Sc2Pt2Se7 (Fd-3m)

Sc2Pt2Se7 was derived from Sc2Ni2O7 (Fd-3m; itself a constructed crystal) by replacing O by Se, then replacing Ni by Pt.

Method
Structure relaxed by r2SCAN in the program VASP. Also run on that structure: the hybrid HSE06 (VASP). Relaxed separately: PBEsol (Quantum ESPRESSO).

Computing times, on virtual CPUs of a shared Intel Xeon server
Method | k-points | One run
r2SCAN (VASP) | 5×5×5 | not given
r2SCAN (GPAW) | 5×5×5 | 71 min on 8 CPUs
PBEsol (Quantum ESPRESSO) | 5×5×5 | not given
mBEEF (VASP) | 5×5×5 | not given
HSE06 (VASP) | 3×3×3 | not given
One run is the wall time to compute the 22-atom cell from scratch, at fixed geometry with those k-points, plus any analysis of its bands, orbitals and charges, which differs between methods.

Spin-orbit coupling is left out of the properties listed below, though the crystal holds Pt.

Structure
The crystal is cubic (Fd-3m). Its primitive cell in extended XYZ format, in Å:
22
Lattice="0 6.258 6.258 6.258 0 6.258 6.258 6.258 0" pbc="T T T"
Se 0 0 0
Se 3.129 3.129 3.129
Se 12.116 9.387 9.387
Se 3.529 6.258 6.258
Se 6.258 8.987 6.258
Se 9.387 6.658 9.387
Se 6.658 9.387 9.387
Se 8.987 6.258 6.258
Se 6.258 3.529 6.258
Se 9.387 12.116 9.387
Se 6.258 6.258 8.987
Se 9.387 9.387 6.658
Se 6.258 6.258 3.529
Se 9.387 9.387 12.116
Sc 1.565 1.565 1.565
Sc 1.565 4.694 4.694
Sc 4.694 4.694 1.565
Sc 4.694 1.565 4.694
Pt 7.823 7.823 7.823
Pt 7.823 4.694 4.694
Pt 4.694 4.694 7.823
Pt 4.694 7.823 4.694

Sc has 8 Se at 2.71 to 2.96 Å; Pt has 6 Se at 2.50 Å.

Stability
At 0 K, the machine-learned potential PET-OMat-S finds no imaginary vibration at the zone centre.

Properties
Property | Method and value
Band gap (eV) | r2SCAN gives 0.00, HSE06 gives 0.17, PBEsol gives 0.00
Formation energy (eV/atom) | r2SCAN gives −0.981, PBEsol gives −0.875
Volume per atom (Å³) | r2SCAN gives 22.28, PBEsol gives 21.63

It has no band gap in r2SCAN.